Relaxed structures from a DFT study of these cases:
- a 2-atom Ni cluster on bare AlN(10-10)
- a single Ni adatom on bare AlN(10-10)
- a 3-atom Ni cluster on bare AlN(10-10)
- a 4-atom Ni cluster on bare AlN(10-10)
- a 5-atom Ni cluster on bare AlN(10-10)
- a 6-atom Ni cluster on bare AlN(10-10)

They can include metastable forms and reference structures, such as a clean host or a free molecule. Learned potentials proposed many of the starting structures, and made any amorphous part.

A slab (Al48N48Ni5, net moment 4 μB), relaxed in r2SCAN+rVV10 with the first 48 atoms held:
101
Lattice="10.556 0 0 -4.6852 8.7729 0 0 0 27.4" pbc="T T F"
N 8.3 0.931 2
N 0.482 2.393 2
N 3.22 3.856 2
N 5.958 5.318 2
N -1.861 6.78 2
N 0.877 8.242 2
Al 1.306 0.851 2.201
Al 4.044 2.313 2.201
Al 6.782 3.775 2.201
Al -1.037 5.237 2.201
Al 1.701 6.699 2.201
Al 4.439 8.161 2.201
Al 6.656 0.716 2.763
N 3.024 0.928 2.84
Al -1.162 2.178 2.763
N 5.762 2.39 2.84
Al 1.576 3.64 2.763
N -2.057 3.853 2.84
Al 4.313 5.102 2.763
N 0.681 5.315 2.84
Al -3.505 6.564 2.763
N 3.419 6.777 2.84
Al -0.767 8.026 2.763
N -4.399 8.239 2.84
N 6.92 0.221 4.64
N -0.898 1.683 4.64
N 1.84 3.146 4.64
N 4.577 4.608 4.64
N -3.241 6.07 4.64
N -0.503 7.532 4.64
Al -0.01 0.019 4.68
Al 2.728 1.482 4.68
Al 5.466 2.944 4.68
Al -2.352 4.406 4.68
Al 0.386 5.868 4.68
Al 3.124 7.33 4.68
Al 5.277 0.003 5.512
N 1.644 0.218 5.535
Al 8.015 1.465 5.512
N 4.381 1.681 5.535
Al 0.197 2.927 5.512
N 7.119 3.143 5.535
Al 2.935 4.389 5.512
N -0.699 4.605 5.535
Al 5.672 5.852 5.512
N 2.039 6.067 5.535
Al -2.146 7.314 5.512
N 4.776 7.529 5.535
N 8.3 0.955 7.306
Al 4.089 2.195 7.328
Al 6.852 3.67 7.328
N 3.197 3.868 7.32
N 5.953 5.342 7.324
Al 1.749 6.585 7.331
N -1.861 6.807 7.345
Al 4.508 8.06 7.328
N 0.86 8.257 7.306
Al 1.377 0.744 7.359
N 0.461 2.414 7.354
Al -0.983 5.112 7.358
Al 6.641 0.75 8.156
Al 9.35 2.196 8.235
N 5.747 2.418 8.152
Al 1.564 3.67 8.222
Al 4.285 5.13 8.159
N 0.664 5.337 8.223
Al -3.514 6.595 8.193
N 3.417 6.79 8.166
Al -0.759 8.075 8.227
N -4.409 8.265 8.229
N 3.023 0.967 8.255
N 8.466 3.87 8.257
N 6.941 0.192 9.885
Al 5.479 2.916 9.932
N 4.579 4.581 9.974
Al 3.122 7.328 9.952
Al 0.046 0.039 10.072
Al 2.783 1.451 10.142
N 9.627 1.659 10.088
N 1.869 3.124 10.073
Al 8.204 4.321 10.144
Al 0.344 5.833 10.062
N 7.333 6.027 10.051
N -0.471 7.54 10.068
Al 0.137 3.026 10.701
Al 5.622 5.901 10.673
N 2.037 6.05 10.737
Al -2.187 7.421 10.687
Al 2.921 4.468 10.837
N 4.814 7.5 10.788
Al 5.375 0.032 10.919
N 1.671 0.197 10.883
N 4.468 1.686 10.878
N 7.055 3.067 10.905
N -0.699 4.574 10.88
Al 7.919 1.389 10.951
Ni 5.867 2.113 12.254
Ni 2.335 6.512 12.536
Ni 4.122 7.883 12.48
Ni 6.825 0.152 12.996
Ni 3.071 7.525 14.44

A slab (Al48N48Ni5), relaxed in PBEsol with the first 48 atoms held:
101
Lattice="10.556 0 0 -4.6852 8.7729 0 0 0 27.4" pbc="T T F"
N 8.3 0.931 2
N 0.482 2.393 2
N 3.22 3.856 2
N 5.958 5.318 2
N -1.861 6.78 2
N 0.877 8.242 2
Al 1.306 0.851 2.201
Al 4.044 2.313 2.201
Al 6.782 3.775 2.201
Al -1.037 5.237 2.201
Al 1.701 6.699 2.201
Al 4.439 8.161 2.201
Al 6.656 0.716 2.763
N 3.024 0.928 2.84
Al -1.162 2.178 2.763
N 5.762 2.39 2.84
Al 1.576 3.64 2.763
N -2.057 3.853 2.84
Al 4.313 5.102 2.763
N 0.681 5.315 2.84
Al -3.505 6.564 2.763
N 3.419 6.777 2.84
Al -0.767 8.026 2.763
N -4.399 8.239 2.84
N 6.92 0.221 4.64
N -0.898 1.683 4.64
N 1.84 3.146 4.64
N 4.577 4.608 4.64
N -3.241 6.07 4.64
N -0.503 7.532 4.64
Al -0.01 0.019 4.68
Al 2.728 1.482 4.68
Al 5.466 2.944 4.68
Al -2.352 4.406 4.68
Al 0.386 5.868 4.68
Al 3.124 7.33 4.68
Al 5.277 0.003 5.512
N 1.644 0.218 5.535
Al 8.015 1.465 5.512
N 4.381 1.681 5.535
Al 0.197 2.927 5.512
N 7.119 3.143 5.535
Al 2.935 4.389 5.512
N -0.699 4.605 5.535
Al 5.672 5.852 5.512
N 2.039 6.067 5.535
Al -2.146 7.314 5.512
N 4.776 7.529 5.535
Al 1.374 0.745 7.336
N 8.282 0.949 7.326
N 0.478 2.418 7.326
Al 6.843 3.666 7.35
N 3.215 3.882 7.344
Al -0.981 5.125 7.35
N 5.943 5.333 7.303
N -1.865 6.801 7.303
Al 4.489 8.046 7.336
N 0.857 8.261 7.344
Al 4.113 2.2 7.359
Al 1.757 6.579 7.358
Al 6.638 0.749 8.208
N 3.009 0.951 8.238
Al -1.177 2.205 8.186
Al 1.558 3.673 8.208
N -2.062 3.864 8.24
Al 4.327 5.138 8.23
Al -3.524 6.601 8.161
N 3.408 6.801 8.237
Al -0.804 8.035 8.23
N -4.417 8.273 8.189
N 5.761 2.425 8.259
N 0.653 5.335 8.26
N -3.23 6.05 9.884
N -0.884 1.657 10.001
Al -4.672 8.749 10.003
N 6.926 0.197 10.051
Al 2.786 1.465 10.08
Al 5.475 2.912 10.127
N 1.856 3.126 10.051
Al -2.346 4.394 10.066
N 4.623 4.606 10.064
Al 0.407 5.843 10.126
Al 3.105 7.274 10.08
N -0.527 7.493 10.064
Al 5.197 0.093 10.692
Al 2.905 4.506 10.692
N 1.668 0.193 10.819
Al 8.02 1.482 10.807
Al 0.181 2.934 10.807
N 4.784 7.494 10.819
N 4.397 1.661 10.912
N 2.046 6.043 10.912
N 7.155 3.08 10.98
N -0.668 4.54 10.979
Al 5.774 5.875 10.958
Al -2.222 7.242 10.957
Ni 6.961 4.343 12.38
Ni -1.608 5.404 12.38
Ni 1.154 0.207 12.559
Ni 5.057 7.931 12.559
Ni -3.537 6.625 12.933

A slab (Al48N48Ni5), relaxed in rev-vdW-DF2 with the first 48 atoms held:
101
Lattice="10.556 0 0 -4.6852 8.7729 0 0 0 27.4" pbc="T T F"
N 8.3 0.931 2
N 0.482 2.393 2
N 3.22 3.856 2
N 5.958 5.318 2
N -1.861 6.78 2
N 0.877 8.242 2
Al 1.306 0.851 2.201
Al 4.044 2.313 2.201
Al 6.782 3.775 2.201
Al -1.037 5.237 2.201
Al 1.701 6.699 2.201
Al 4.439 8.161 2.201
Al 6.656 0.716 2.763
N 3.024 0.928 2.84
Al -1.162 2.178 2.763
N 5.762 2.39 2.84
Al 1.576 3.64 2.763
N -2.057 3.853 2.84
Al 4.313 5.102 2.763
N 0.681 5.315 2.84
Al -3.505 6.564 2.763
N 3.419 6.777 2.84
Al -0.767 8.026 2.763
N -4.399 8.239 2.84
N 6.92 0.221 4.64
N -0.898 1.683 4.64
N 1.84 3.146 4.64
N 4.577 4.608 4.64
N -3.241 6.07 4.64
N -0.503 7.532 4.64
Al -0.01 0.019 4.68
Al 2.728 1.482 4.68
Al 5.466 2.944 4.68
Al -2.352 4.406 4.68
Al 0.386 5.868 4.68
Al 3.124 7.33 4.68
Al 5.277 0.003 5.512
N 1.644 0.218 5.535
Al 8.015 1.465 5.512
N 4.381 1.681 5.535
Al 0.197 2.927 5.512
N 7.119 3.143 5.535
Al 2.935 4.389 5.512
N -0.699 4.605 5.535
Al 5.672 5.852 5.512
N 2.039 6.067 5.535
Al -2.146 7.314 5.512
N 4.776 7.529 5.535
Al 1.373 0.745 7.341
N 8.283 0.949 7.323
N 0.476 2.417 7.322
N 5.94 5.333 7.314
N -1.864 6.802 7.314
Al 4.489 8.047 7.341
Al 4.111 2.199 7.368
Al 6.838 3.664 7.35
N 3.208 3.881 7.355
Al -0.976 5.128 7.35
Al 1.759 6.58 7.368
N 0.863 8.266 7.355
Al 6.653 0.752 8.235
Al -1.18 2.211 8.191
Al 1.547 3.663 8.235
N -2.068 3.873 8.232
Al 4.32 5.134 8.239
Al -3.519 6.591 8.178
Al -0.797 8.038 8.239
N -4.412 8.261 8.201
N 3.006 0.949 8.257
N 5.76 2.426 8.273
N 0.653 5.336 8.273
N 3.412 6.804 8.257
N -3.227 6.044 9.928
N -0.895 1.678 9.967
Al -4.684 8.771 9.997
N 6.941 0.211 10.077
Al 2.772 1.465 10.106
Al 5.485 2.903 10.144
N 1.837 3.123 10.076
Al -2.329 4.363 10.056
N 4.62 4.606 10.089
Al 0.408 5.829 10.143
Al 3.113 7.285 10.107
N -0.525 7.495 10.088
Al 5.216 0.093 10.724
Al 2.894 4.49 10.724
N 1.65 0.186 10.898
N 4.394 1.657 10.931
N 2.051 6.043 10.93
N 4.8 7.506 10.899
Al 8.079 1.447 10.958
Al 0.177 2.864 10.958
N 7.163 3.086 11.001
N -0.676 4.536 11
Al 5.754 5.881 10.958
Al -2.215 7.262 10.958
Ni 0.821 0.868 12.422
Ni 6.957 4.335 12.422
Ni -1.597 5.405 12.421
Ni 4.696 8.576 12.423
Ni -3.526 6.602 13.042

A slab (Al48N48Ni5), relaxed in PBEsol with the first 48 atoms held:
101
Lattice="10.556 0 0 -4.6852 8.7729 0 0 0 27.4" pbc="T T F"
N 8.3 0.931 2
N 0.482 2.393 2
N 3.22 3.856 2
N 5.958 5.318 2
N -1.861 6.78 2
N 0.877 8.242 2
Al 1.306 0.851 2.201
Al 4.044 2.313 2.201
Al 6.782 3.775 2.201
Al -1.037 5.237 2.201
Al 1.701 6.699 2.201
Al 4.439 8.161 2.201
Al 6.656 0.716 2.763
N 3.024 0.928 2.84
Al -1.162 2.178 2.763
N 5.762 2.39 2.84
Al 1.576 3.64 2.763
N -2.057 3.853 2.84
Al 4.313 5.102 2.763
N 0.681 5.315 2.84
Al -3.505 6.564 2.763
N 3.419 6.777 2.84
Al -0.767 8.026 2.763
N -4.399 8.239 2.84
N 6.92 0.221 4.64
N -0.898 1.683 4.64
N 1.84 3.146 4.64
N 4.577 4.608 4.64
N -3.241 6.07 4.64
N -0.503 7.532 4.64
Al -0.01 0.019 4.68
Al 2.728 1.482 4.68
Al 5.466 2.944 4.68
Al -2.352 4.406 4.68
Al 0.386 5.868 4.68
Al 3.124 7.33 4.68
Al 5.277 0.003 5.512
N 1.644 0.218 5.535
Al 8.015 1.465 5.512
N 4.381 1.681 5.535
Al 0.197 2.927 5.512
N 7.119 3.143 5.535
Al 2.935 4.389 5.512
N -0.699 4.605 5.535
Al 5.672 5.852 5.512
N 2.039 6.067 5.535
Al -2.146 7.314 5.512
N 4.776 7.529 5.535
N 8.283 0.944 7.293
N 0.481 2.415 7.293
N 3.211 3.875 7.326
N 5.945 5.336 7.332
N -1.869 6.8 7.332
N 0.865 8.26 7.326
Al 1.364 0.73 7.356
Al 4.106 2.193 7.364
Al 6.838 3.663 7.354
Al -0.976 5.128 7.354
Al 1.767 6.581 7.364
Al 4.506 8.046 7.356
Al -1.194 2.237 8.12
Al 6.644 0.755 8.186
Al 1.549 3.672 8.185
Al 4.301 5.121 8.203
Al -3.508 6.571 8.204
Al -0.776 8.047 8.203
N 3.006 0.935 8.254
N 5.752 2.429 8.257
N -2.086 3.907 8.252
N 0.654 5.344 8.257
N 3.423 6.796 8.254
N -4.396 8.233 8.259
N -0.888 1.664 9.819
N 6.918 0.183 9.972
N 1.873 3.126 9.972
Al -0.018 0.035 10.085
Al 2.77 1.479 10.111
Al 5.508 2.897 10.148
N 4.603 4.594 10.065
Al 0.401 5.807 10.148
N -3.23 6.049 10.081
Al 3.102 7.294 10.111
N -0.506 7.503 10.065
Al -2.312 4.332 10.152
Al 5.237 0.119 10.688
Al 2.86 4.487 10.688
Al 5.605 5.977 10.729
Al -2.212 7.439 10.728
Al 8.077 1.434 10.766
Al 0.188 2.858 10.765
N 4.396 1.662 10.913
N 2.046 6.044 10.913
N 1.639 0.245 11.001
N 7.15 3.082 10.979
N -0.665 4.546 10.978
N 4.757 7.548 11.002
Ni 9.192 0.128 12.382
Ni 0.654 1.206 12.381
Ni 7.943 2.533 12.686
Ni -0.65 3.58 12.686
Ni -0.916 1.715 14.004

A slab (Al48N48Ni5), relaxed in rev-vdW-DF2 with the first 48 atoms held:
101
Lattice="10.556 0 0 -4.6852 8.7729 0 0 0 27.4" pbc="T T F"
N 8.3 0.931 2
N 0.482 2.393 2
N 3.22 3.856 2
N 5.958 5.318 2
N -1.861 6.78 2
N 0.877 8.242 2
Al 1.306 0.851 2.201
Al 4.044 2.313 2.201
Al 6.782 3.775 2.201
Al -1.037 5.237 2.201
Al 1.701 6.699 2.201
Al 4.439 8.161 2.201
Al 6.656 0.716 2.763
N 3.024 0.928 2.84
Al -1.162 2.178 2.763
N 5.762 2.39 2.84
Al 1.576 3.64 2.763
N -2.057 3.853 2.84
Al 4.313 5.102 2.763
N 0.681 5.315 2.84
Al -3.505 6.564 2.763
N 3.419 6.777 2.84
Al -0.767 8.026 2.763
N -4.399 8.239 2.84
N 6.92 0.221 4.64
N -0.898 1.683 4.64
N 1.84 3.146 4.64
N 4.577 4.608 4.64
N -3.241 6.07 4.64
N -0.503 7.532 4.64
Al -0.01 0.019 4.68
Al 2.728 1.482 4.68
Al 5.466 2.944 4.68
Al -2.352 4.406 4.68
Al 0.386 5.868 4.68
Al 3.124 7.33 4.68
Al 5.277 0.003 5.512
N 1.644 0.218 5.535
Al 8.015 1.465 5.512
N 4.381 1.681 5.535
Al 0.197 2.927 5.512
N 7.119 3.143 5.535
Al 2.935 4.389 5.512
N -0.699 4.605 5.535
Al 5.672 5.852 5.512
N 2.039 6.067 5.535
Al -2.146 7.314 5.512
N 4.776 7.529 5.535
N 8.283 0.947 7.302
N 0.479 2.416 7.302
N 3.21 3.876 7.333
N 5.945 5.336 7.338
N -1.869 6.8 7.338
N 0.866 8.261 7.333
Al 1.365 0.732 7.359
Al 4.106 2.193 7.37
Al 6.839 3.662 7.36
Al -0.974 5.126 7.36
Al 1.766 6.581 7.369
Al 4.504 8.046 7.359
Al -1.191 2.232 8.145
Al 6.645 0.754 8.202
Al 1.55 3.671 8.202
Al 4.301 5.121 8.215
Al -3.509 6.573 8.213
Al -0.776 8.048 8.215
N 3.006 0.937 8.265
N 5.751 2.428 8.268
N -2.084 3.904 8.26
N 0.656 5.344 8.268
N 3.422 6.797 8.265
N -4.397 8.235 8.263
N -0.887 1.663 9.856
N 6.92 0.185 9.996
N 1.87 3.125 9.996
Al -0.015 0.03 10.09
Al 2.769 1.477 10.127
N 4.602 4.594 10.083
N -3.231 6.052 10.095
Al 3.105 7.294 10.127
N -0.505 7.504 10.083
Al 5.507 2.898 10.164
Al -2.315 4.337 10.158
Al 0.401 5.809 10.164
Al 5.242 0.112 10.727
Al 2.863 4.48 10.727
Al 8.075 1.436 10.809
Al 0.188 2.861 10.809
Al 5.609 5.968 10.767
Al -2.207 7.431 10.767
N 4.397 1.659 10.93
N 2.048 6.042 10.93
N 1.635 0.242 11.01
N 7.152 3.085 10.985
N -0.669 4.545 10.985
N 4.762 7.549 11.01
Ni 9.184 0.114 12.444
Ni 0.669 1.205 12.445
Ni 7.919 2.55 12.747
Ni -0.651 3.61 12.747
Ni -0.916 1.716 14.079

A slab (Al48N48Ni6, net moment 4 μB), relaxed in r2SCAN+rVV10 with the first 48 atoms held:
102
Lattice="10.556 0 0 -4.6852 8.7729 0 0 0 27.4" pbc="T T F"
N 8.3 0.931 2
N 0.482 2.393 2
N 3.22 3.856 2
N 5.958 5.318 2
N -1.861 6.78 2
N 0.877 8.242 2
Al 1.306 0.851 2.201
Al 4.044 2.313 2.201
Al 6.782 3.775 2.201
Al -1.037 5.237 2.201
Al 1.701 6.699 2.201
Al 4.439 8.161 2.201
Al 6.656 0.716 2.763
N 3.024 0.928 2.84
Al -1.162 2.178 2.763
N 5.762 2.39 2.84
Al 1.576 3.64 2.763
N -2.057 3.853 2.84
Al 4.313 5.102 2.763
N 0.681 5.315 2.84
Al -3.505 6.564 2.763
N 3.419 6.777 2.84
Al -0.767 8.026 2.763
N -4.399 8.239 2.84
N 6.92 0.221 4.64
N -0.898 1.683 4.64
N 1.84 3.146 4.64
N 4.577 4.608 4.64
N -3.241 6.07 4.64
N -0.503 7.532 4.64
Al -0.01 0.019 4.68
Al 2.728 1.482 4.68
Al 5.466 2.944 4.68
Al -2.352 4.406 4.68
Al 0.386 5.868 4.68
Al 3.124 7.33 4.68
Al 5.277 0.003 5.512
N 1.644 0.218 5.535
Al 8.015 1.465 5.512
N 4.381 1.681 5.535
Al 0.197 2.927 5.512
N 7.119 3.143 5.535
Al 2.935 4.389 5.512
N -0.699 4.605 5.535
Al 5.672 5.852 5.512
N 2.039 6.067 5.535
Al -2.146 7.314 5.512
N 4.776 7.529 5.535
Al 1.371 0.743 7.345
N 8.291 0.953 7.297
Al 4.09 2.193 7.346
N 0.474 2.411 7.31
Al 6.84 3.659 7.334
N 3.187 3.864 7.336
Al -0.967 5.129 7.344
N 5.945 5.333 7.325
Al 1.76 6.583 7.348
N -1.854 6.813 7.335
Al 4.499 8.058 7.335
N 0.87 8.264 7.32
Al 6.654 0.749 8.186
Al -1.187 2.223 8.174
N 5.739 2.412 8.209
Al 1.522 3.659 8.233
N 8.474 3.89 8.199
Al 4.284 5.126 8.167
N 0.664 5.345 8.233
Al -3.506 6.586 8.169
N 3.421 6.797 8.212
Al -0.751 8.061 8.226
N -4.397 8.246 8.218
N 3.009 0.947 8.269
N 9.661 1.669 9.908
Al 10.542 0.023 10.019
N 6.957 0.214 9.952
Al 5.483 2.893 10.027
N 4.576 4.562 10.011
N -3.212 6.049 10.015
Al 3.11 7.308 10.049
Al 2.731 1.471 10.11
N 1.814 3.111 10.073
Al -2.276 4.367 10.052
Al 0.396 5.812 10.122
N -0.462 7.537 10.081
Al 2.846 4.498 10.667
Al 5.644 5.891 10.661
Al -2.168 7.388 10.703
N 7.132 3.136 10.809
Al 5.367 0.042 10.875
N 1.648 0.18 10.948
Al 8.068 1.452 10.894
N 4.397 1.652 10.899
N -0.69 4.572 10.879
N 2.056 6.063 10.856
N 4.807 7.458 10.857
Al 0.078 2.921 10.966
Ni 0.648 0.986 12.4
Ni 4.514 8.556 12.356
Ni 7.001 2.838 12.649
Ni 5.046 1.654 12.68
Ni 7.134 0.65 13.08
Ni 9.191 1.944 13.097

A slab (Al48N48Ni6, net moment 4 μB), relaxed in r2SCAN+rVV10 with the first 48 atoms held:
102
Lattice="10.556 0 0 -4.6852 8.7729 0 0 0 27.4" pbc="T T F"
N 8.3 0.931 2
N 0.482 2.393 2
N 3.22 3.856 2
N 5.958 5.318 2
N -1.861 6.78 2
N 0.877 8.242 2
Al 1.306 0.851 2.201
Al 4.044 2.313 2.201
Al 6.782 3.775 2.201
Al -1.037 5.237 2.201
Al 1.701 6.699 2.201
Al 4.439 8.161 2.201
Al 6.656 0.716 2.763
N 3.024 0.928 2.84
Al -1.162 2.178 2.763
N 5.762 2.39 2.84
Al 1.576 3.64 2.763
N -2.057 3.853 2.84
Al 4.313 5.102 2.763
N 0.681 5.315 2.84
Al -3.505 6.564 2.763
N 3.419 6.777 2.84
Al -0.767 8.026 2.763
N -4.399 8.239 2.84
N 6.92 0.221 4.64
N -0.898 1.683 4.64
N 1.84 3.146 4.64
N 4.577 4.608 4.64
N -3.241 6.07 4.64
N -0.503 7.532 4.64
Al -0.01 0.019 4.68
Al 2.728 1.482 4.68
Al 5.466 2.944 4.68
Al -2.352 4.406 4.68
Al 0.386 5.868 4.68
Al 3.124 7.33 4.68
Al 5.277 0.003 5.512
N 1.644 0.218 5.535
Al 8.015 1.465 5.512
N 4.381 1.681 5.535
Al 0.197 2.927 5.512
N 7.119 3.143 5.535
Al 2.935 4.389 5.512
N -0.699 4.605 5.535
Al 5.672 5.852 5.512
N 2.039 6.067 5.535
Al -2.146 7.314 5.512
N 4.776 7.529 5.535
Al 1.367 0.737 7.337
N 8.263 0.936 7.335
Al 4.12 2.205 7.349
N 0.471 2.413 7.324
Al 6.836 3.662 7.342
N 3.236 3.889 7.335
Al -0.981 5.133 7.331
N 5.949 5.338 7.315
Al 1.765 6.591 7.342
N -1.872 6.801 7.296
Al 4.486 8.037 7.35
N 0.864 8.26 7.315
Al 6.606 0.723 8.239
N 3.005 0.967 8.204
Al 9.368 2.189 8.16
Al 1.58 3.668 8.16
N -2.06 3.86 8.211
Al 4.335 5.148 8.239
N 0.677 5.322 8.211
Al -3.523 6.61 8.178
Al -0.795 8.067 8.178
N -4.421 8.276 8.204
N 5.762 2.422 8.254
N 3.392 6.794 8.255
N -3.209 6.066 9.926
N -0.518 7.503 9.927
N 9.648 1.648 10.006
N 1.874 3.134 10.006
Al 8.201 4.405 10.011
Al 0.388 5.87 10.011
N 6.885 0.177 10.085
Al 2.801 1.451 10.054
Al 5.458 2.895 10.122
N 4.633 4.613 10.084
Al 3.169 7.31 10.122
Al 5.846 8.715 10.054
Al 0.173 2.972 10.632
Al 7.951 1.519 10.689
Al 2.926 4.473 10.689
N 1.627 0.25 10.818
N -0.667 4.545 10.837
Al -2.16 7.34 10.838
N 4.4 1.639 10.879
N 7.157 3.122 10.93
N 2.036 6.024 10.93
N 4.802 7.49 10.88
Al 5.764 5.944 10.972
Al 0.464 8.751 10.972
Ni 7.136 4.3 12.46
Ni -1.14 5.444 12.474
Ni 1.065 6.689 12.461
Ni 1.744 0.03 12.655
Ni -3.111 6.539 13.002
Ni -0.959 7.693 13.002

A slab (Al48N48Ni6, net moment 6 μB), relaxed in r2SCAN+rVV10 with the first 48 atoms held:
102
Lattice="10.556 0 0 -4.6852 8.7729 0 0 0 27.4" pbc="T T F"
N 8.3 0.931 2
N 0.482 2.393 2
N 3.22 3.856 2
N 5.958 5.318 2
N -1.861 6.78 2
N 0.877 8.242 2
Al 1.306 0.851 2.201
Al 4.044 2.313 2.201
Al 6.782 3.775 2.201
Al -1.037 5.237 2.201
Al 1.701 6.699 2.201
Al 4.439 8.161 2.201
Al 6.656 0.716 2.763
N 3.024 0.928 2.84
Al -1.162 2.178 2.763
N 5.762 2.39 2.84
Al 1.576 3.64 2.763
N -2.057 3.853 2.84
Al 4.313 5.102 2.763
N 0.681 5.315 2.84
Al -3.505 6.564 2.763
N 3.419 6.777 2.84
Al -0.767 8.026 2.763
N -4.399 8.239 2.84
N 6.92 0.221 4.64
N -0.898 1.683 4.64
N 1.84 3.146 4.64
N 4.577 4.608 4.64
N -3.241 6.07 4.64
N -0.503 7.532 4.64
Al -0.01 0.019 4.68
Al 2.728 1.482 4.68
Al 5.466 2.944 4.68
Al -2.352 4.406 4.68
Al 0.386 5.868 4.68
Al 3.124 7.33 4.68
Al 5.277 0.003 5.512
N 1.644 0.218 5.535
Al 8.015 1.465 5.512
N 4.381 1.681 5.535
Al 0.197 2.927 5.512
N 7.119 3.143 5.535
Al 2.935 4.389 5.512
N -0.699 4.605 5.535
Al 5.672 5.852 5.512
N 2.039 6.067 5.535
Al -2.146 7.314 5.512
N 4.776 7.529 5.535
Al 1.36 0.738 7.342
N 8.313 0.964 7.332
Al 4.1 2.208 7.332
N 0.475 2.415 7.315
Al 6.845 3.668 7.342
N 3.209 3.876 7.3
Al -0.989 5.115 7.348
N 5.944 5.336 7.315
Al 1.762 6.585 7.336
N -1.895 6.787 7.332
Al 4.514 8.054 7.348
N 0.867 8.262 7.324
Al 6.66 0.743 8.162
N 3.019 0.937 8.214
Al -1.145 2.224 8.23
N 5.757 2.4 8.214
Al 1.557 3.686 8.183
Al 4.285 5.143 8.183
N 0.66 5.352 8.204
Al 7.004 6.575 8.23
N 3.4 6.815 8.204
Al -0.792 8.039 8.162
N 8.474 3.872 8.253
N -4.402 8.271 8.253
N 1.856 3.146 9.937
N 4.568 4.594 9.938
N 6.956 0.2 10.007
Al 2.724 1.487 10.016
Al 5.464 2.95 10.016
N -0.505 7.49 10.007
N -0.858 1.684 10.067
Al -2.303 4.391 10.118
Al 0.38 5.783 10.054
N 7.292 6.037 10.068
Al 3.197 7.288 10.055
Al 5.846 8.744 10.118
Al 5.255 0.044 10.632
Al 7.997 1.548 10.684
Al -2.204 7.375 10.685
N 4.419 1.611 10.831
N 2.031 6.081 10.826
N 1.679 0.2 10.929
N 7.114 3.103 10.929
Al 2.94 4.379 10.866
N -0.675 4.572 10.893
N 4.791 7.49 10.893
Al 0.26 3.009 10.965
Al 5.57 5.844 10.966
Ni 1.516 1.421 12.414
Ni 3.885 2.61 12.352
Ni 6.19 3.917 12.414
Ni 2.177 5.809 12.676
Ni 2.011 3.598 13.182
Ni 4.107 4.717 13.183

A slab (Al48N48Ni6, net moment 4 μB), relaxed in r2SCAN+rVV10 with the first 48 atoms held:
102
Lattice="10.556 0 0 -4.6852 8.7729 0 0 0 27.4" pbc="T T F"
N 8.3 0.931 2
N 0.482 2.393 2
N 3.22 3.856 2
N 5.958 5.318 2
N -1.861 6.78 2
N 0.877 8.242 2
Al 1.306 0.851 2.201
Al 4.044 2.313 2.201
Al 6.782 3.775 2.201
Al -1.037 5.237 2.201
Al 1.701 6.699 2.201
Al 4.439 8.161 2.201
Al 6.656 0.716 2.763
N 3.024 0.928 2.84
Al -1.162 2.178 2.763
N 5.762 2.39 2.84
Al 1.576 3.64 2.763
N -2.057 3.853 2.84
Al 4.313 5.102 2.763
N 0.681 5.315 2.84
Al -3.505 6.564 2.763
N 3.419 6.777 2.84
Al -0.767 8.026 2.763
N -4.399 8.239 2.84
N 6.92 0.221 4.64
N -0.898 1.683 4.64
N 1.84 3.146 4.64
N 4.577 4.608 4.64
N -3.241 6.07 4.64
N -0.503 7.532 4.64
Al -0.01 0.019 4.68
Al 2.728 1.482 4.68
Al 5.466 2.944 4.68
Al -2.352 4.406 4.68
Al 0.386 5.868 4.68
Al 3.124 7.33 4.68
Al 5.277 0.003 5.512
N 1.644 0.218 5.535
Al 8.015 1.465 5.512
N 4.381 1.681 5.535
Al 0.197 2.927 5.512
N 7.119 3.143 5.535
Al 2.935 4.389 5.512
N -0.699 4.605 5.535
Al 5.672 5.852 5.512
N 2.039 6.067 5.535
Al -2.146 7.314 5.512
N 4.776 7.529 5.535
Al 1.362 0.742 7.34
N 8.287 0.948 7.305
N 0.476 2.414 7.305
Al 6.831 3.659 7.33
N 3.202 3.875 7.34
Al -0.969 5.132 7.33
N 5.942 5.335 7.321
Al 1.77 6.589 7.35
N -1.867 6.803 7.321
Al 4.497 8.054 7.34
N 0.871 8.268 7.34
Al 4.097 2.194 7.35
Al 6.664 0.754 8.216
N 2.996 0.947 8.243
Al -1.182 2.215 8.164
N 5.747 2.414 8.219
Al 1.539 3.655 8.216
N -2.073 3.885 8.177
Al 4.3 5.138 8.199
N 0.67 5.34 8.219
Al -3.521 6.592 8.178
N 3.419 6.81 8.242
Al -0.789 8.058 8.197
N -4.406 8.251 8.218
N -0.885 1.657 9.896
N 6.961 0.211 10.05
Al -2.337 4.375 9.983
N 4.587 4.589 10.037
N -3.232 6.055 9.986
N -0.493 7.514 10.037
Al -4.684 8.769 10.03
Al 2.751 1.455 10.103
Al 5.448 2.893 10.06
N 1.824 3.107 10.051
Al 0.438 5.854 10.06
Al 3.134 7.295 10.103
Al 5.243 0.114 10.675
Al 2.862 4.48 10.675
N 7.125 3.105 10.778
N -0.671 4.58 10.779
Al 5.686 5.858 10.829
Al -2.163 7.314 10.818
N 1.664 0.16 10.944
Al 8.089 1.499 10.918
N 4.392 1.651 10.875
Al 0.125 2.884 10.919
N 2.057 6.042 10.876
N 4.815 7.474 10.942
Ni 0.749 1.026 12.392
Ni 4.605 8.713 12.391
Ni 7.388 3.594 12.544
Ni -1.217 4.651 12.544
Ni 9.356 2.221 13.014
Ni -1.958 3.778 14.516
